Relaxed surfaces of WB (Cmcm)

Miller indices refer to the conventional cell with roughly a = 3.2 Å, b = 8.5 Å, c = 3.1 Å. A slab's termination, or an adsorbate's site, needn't be the most stable one. Unless it was free, the lattice is the bulk crystal's, which may come from another functional.

A (010) slab (6 B and 6 W atoms), relaxed in r2SCAN:
12
Lattice="3.0962 0 0 0 3.1612 0 0 0 26.3876" pbc="T T F"
B 0.774 0 7.608
W 2.322 1.581 8.052
W 0.774 0 9.882
B 2.322 1.581 10.542
B 0.774 1.581 11.605
W 2.322 0 12.303
W 0.774 1.581 14.084
B 2.322 0 14.783
B 0.774 0 15.846
W 2.322 1.581 16.506
W 0.774 0 18.336
B 2.322 1.581 18.78

A (010) slab with H2O added as an adsorbate (24 B, 2 H, 1 O and 24 W atoms), relaxed in r2SCAN with the first 24 atoms held:
51
Lattice="0 6.3223 0 -6.1924 -3.1612 0 0 0 26.3876" pbc="T T F"
B -5.418 0 6.358
B -2.322 0 6.358
B -5.418 3.161 6.358
B -2.322 3.161 6.358
W -3.87 -1.581 6.802
W -3.87 1.581 6.802
W -0.774 1.581 6.802
W -0.774 4.742 6.802
W -5.418 0 8.632
W -2.322 0 8.632
W -5.418 3.161 8.632
W -2.322 3.161 8.632
B -3.87 -1.581 9.292
B -3.87 1.581 9.292
B -0.774 1.581 9.292
B -0.774 4.742 9.292
B -5.418 -1.581 10.355
B -5.418 1.581 10.355
B -2.322 1.581 10.355
B -2.322 4.742 10.355
W -3.87 0 11.053
W -0.774 0 11.053
W -3.87 3.161 11.053
W -0.774 3.161 11.053
W -5.418 -1.577 12.825
W -5.418 1.577 12.825
W -2.323 1.581 12.837
W -2.322 4.742 12.837
B -3.87 0 13.541
B -0.775 0 13.525
B -3.869 3.161 13.529
B -0.774 3.161 13.539
B -5.418 0 14.596
B -2.332 0 14.609
B -5.418 3.161 14.578
B -2.312 3.161 14.611
W -3.888 -1.593 15.259
W -3.888 1.593 15.259
W -0.755 1.567 15.257
W -0.755 4.756 15.257
W -5.417 0 17.076
W -2.327 0 17.077
W -2.311 3.161 17.077
W -5.423 3.161 17.187
B -3.855 -1.564 17.518
B -3.855 1.564 17.519
B -0.785 1.596 17.519
B -0.786 4.726 17.519
O -5.401 3.161 19.493
H -4.858 -2.38 19.673
H -4.825 2.402 19.666

A (010) slab with NH3 added as an adsorbate (24 B, 3 H, 1 N and 24 W atoms), relaxed in r2SCAN with the first 24 atoms held:
52
Lattice="0 6.3223 0 -6.1924 -3.1612 0 0 0 26.3876" pbc="T T F"
B -5.418 0 6.358
B -2.322 0 6.358
B -5.418 3.161 6.358
B -2.322 3.161 6.358
W -3.87 -1.581 6.802
W -3.87 1.581 6.802
W -0.774 1.581 6.802
W -0.774 4.742 6.802
W -5.418 0 8.632
W -2.322 0 8.632
W -5.418 3.161 8.632
W -2.322 3.161 8.632
B -3.87 -1.581 9.292
B -3.87 1.581 9.292
B -0.774 1.581 9.292
B -0.774 4.742 9.292
B -5.418 -1.581 10.355
B -5.418 1.581 10.355
B -2.322 1.581 10.355
B -2.322 4.742 10.355
W -3.87 0 11.053
W -0.774 0 11.053
W -3.87 3.161 11.053
W -0.774 3.161 11.053
W -5.418 -1.576 12.823
W -5.418 1.575 12.824
W -2.322 1.581 12.838
W -2.322 4.742 12.838
B -3.87 0 13.543
B -0.775 0 13.526
B -3.869 3.161 13.526
B -0.774 3.161 13.543
B -5.418 0 14.597
B -2.336 0 14.615
B -5.418 3.161 14.573
B -2.308 3.162 14.615
W -3.893 -1.597 15.258
W -3.893 1.597 15.26
W -0.751 1.564 15.258
W -0.751 4.758 15.26
W -5.418 -0.002 17.072
W -2.333 0 17.076
W -2.311 3.161 17.076
W -5.418 3.156 17.22
B -3.853 -1.563 17.521
B -3.857 1.561 17.524
B -0.791 1.598 17.521
B -0.788 4.722 17.524
N -5.418 3.147 19.484
H -0.051 0.466 19.824
H -5.418 2.195 19.826
H -4.594 3.627 19.824
